Relaxed surfaces of FeMoN2 (P63/mmc)

Miller indices refer to the conventional cell with roughly a = 2.9 Å, c = 10.9 Å. A slab's termination, or an adsorbate's site, needn't be the most stable one. Unless it was free, the lattice is the bulk crystal's, which may come from another functional.

A (10-13) slab (32 Fe, 32 Mo and 64 N atoms, net moment 8.4 μB), relaxed in RPBE with the first 74 atoms held:
128
Lattice="5.769 0 0 0 26.6156 0 0 0 22.8372" pbc="T T F"
N 0 24.393 6.62
N 2.885 24.393 6.62
Fe 0 26.395 6.699
Fe 2.885 26.395 6.699
N 1.442 11.088 6.751
N 4.327 11.088 6.751
Mo 1.442 22.886 6.769
Mo 4.327 22.886 6.769
Mo 0 9.706 6.92
Mo 2.885 9.706 6.92
N 1.442 1.242 7.009
N 4.327 1.242 7.009
N 0 4.625 7.153
N 2.885 4.625 7.153
N 1.442 17.865 7.171
N 4.327 17.865 7.171
Fe 1.442 5.913 7.342
Fe 4.327 5.913 7.342
N 0 14.382 7.337
N 2.885 14.382 7.337
Fe 0 19.139 7.307
Fe 2.885 19.139 7.307
N 1.442 20.847 7.268
N 4.327 20.847 7.268
N 0 7.601 7.351
N 2.885 7.601 7.351
Fe 0 12.395 7.425
Fe 2.885 12.395 7.425
Mo 0 2.649 7.517
Mo 2.885 2.649 7.517
Mo 1.442 15.832 7.618
Mo 4.327 15.832 7.618
Fe 1.442 25.035 8.223
Fe 4.327 25.035 8.223
Mo 0 21.419 8.729
Mo 2.885 21.419 8.729
Mo 1.442 8.151 8.815
Mo 4.327 8.151 8.815
N 1.442 22.994 8.77
N 4.327 22.994 8.77
N 0 9.719 8.879
N 2.885 9.719 8.879
N 1.442 3.014 8.999
N 4.327 3.014 8.999
N 0 16.334 9.056
N 2.885 16.334 9.056
Fe 0 4.621 9.228
Fe 2.885 4.621 9.228
Fe 1.442 17.925 9.191
Fe 4.327 17.925 9.191
Mo 1.442 0.936 9.415
Mo 4.327 0.936 9.415
N 1.442 12.708 9.447
N 4.327 12.708 9.447
N 0 19.438 9.384
N 2.885 19.438 9.384
N 0 25.995 9.408
N 2.885 25.995 9.408
N 1.442 6.153 9.468
N 4.327 6.153 9.468
Mo 0 14.234 9.502
Mo 2.885 14.234 9.502
Fe 1.442 10.61 10.123
Fe 4.327 10.61 10.123
Fe 0 23.687 10.214
Fe 2.885 23.687 10.214
Mo 1.442 20.063 10.835
Mo 4.327 20.063 10.835
Mo 0 6.745 10.922
Mo 2.885 6.745 10.922
N 1.442 8.301 10.929
N 4.327 8.301 10.929
N 0 21.588 10.89
N 2.885 21.588 10.89
N 0.001 1.518 10.866
N 2.883 1.534 10.88
N 1.442 14.85 10.958
N 4.327 14.852 10.959
Fe 1.433 3.072 11.122
Fe 4.336 3.072 11.123
Fe 0.01 16.37 11.154
Fe 2.873 16.371 11.154
N 0.001 4.644 11.325
N 1.441 17.975 11.298
N 4.327 17.962 11.283
N 2.884 4.712 11.392
N 1.443 24.561 11.465
N 4.325 24.578 11.461
Mo 0.001 26.139 11.524
Mo 2.884 26.143 11.525
N -0.001 11.287 11.563
N 2.884 11.283 11.56
Mo 1.442 12.866 11.61
Mo 4.326 12.865 11.61
Fe 0.004 9.231 12.128
Fe 2.882 9.202 12.131
Mo 2.895 18.476 12.729
Mo 5.759 18.475 12.729
Fe 4.322 21.949 12.67
Mo 1.441 5.067 12.855
Mo 4.328 5.066 12.854
N 1.439 0.069 12.991
N 4.33 0.069 12.99
Fe 2.885 1.779 12.976
Fe 5.768 1.77 12.991
Fe 4.324 15.15 13.031
Fe 1.445 15.153 13.031
N 1.443 19.932 13.03
N 4.327 19.933 12.983
N 2.885 13.426 13.073
N 5.768 13.425 13.074
N 1.435 3.064 13.162
N 4.334 3.065 13.164
N 0 6.561 13.17
N 2.887 16.429 13.161
N 5.765 16.426 13.159
Fe 1.445 21.858 13.425
Mo 1.443 24.569 13.412
Mo 4.327 24.566 13.425
Mo 2.885 11.373 13.555
Mo 5.768 11.373 13.558
N 2.894 23.186 13.646
N 5.76 23.187 13.637
N 2.885 6.263 13.741
Fe 1.59 7.829 13.695
Fe 4.182 7.833 13.693
N 1.45 9.845 13.696
N 4.319 9.849 13.702
